Relaxed crystal structures

SrCa2N2 (P-3m1), relaxed in r2SCAN+rVV10:
{"group": "P-3m1", "cell": {"a": 3.966, "c": 6.695}, "sites": [["Sr", "1a", 0, 0, 0], ["Ca", "2d", "1/3", "2/3", 0.3516], ["N", "2d", "1/3", "2/3", 0.7445]]}

SrCa2N2 (P-3m1), relaxed in r2SCANh:
{"group": "P-3m1", "cell": {"a": 3.971, "c": 6.74}, "sites": [["Sr", "1a", 0, 0, 0], ["Ca", "2d", "1/3", "2/3", 0.3512], ["N", "2d", "1/3", "2/3", 0.7439]]}

BaCa2N2 (P-3m1), relaxed in r2SCAN+rVV10:
{"group": "P-3m1", "cell": {"a": 4.058, "c": 6.927}, "sites": [["Ba", "1a", 0, 0, 0], ["Ca", "2d", "1/3", "2/3", 0.3611], ["N", "2d", "1/3", "2/3", 0.7274]]}
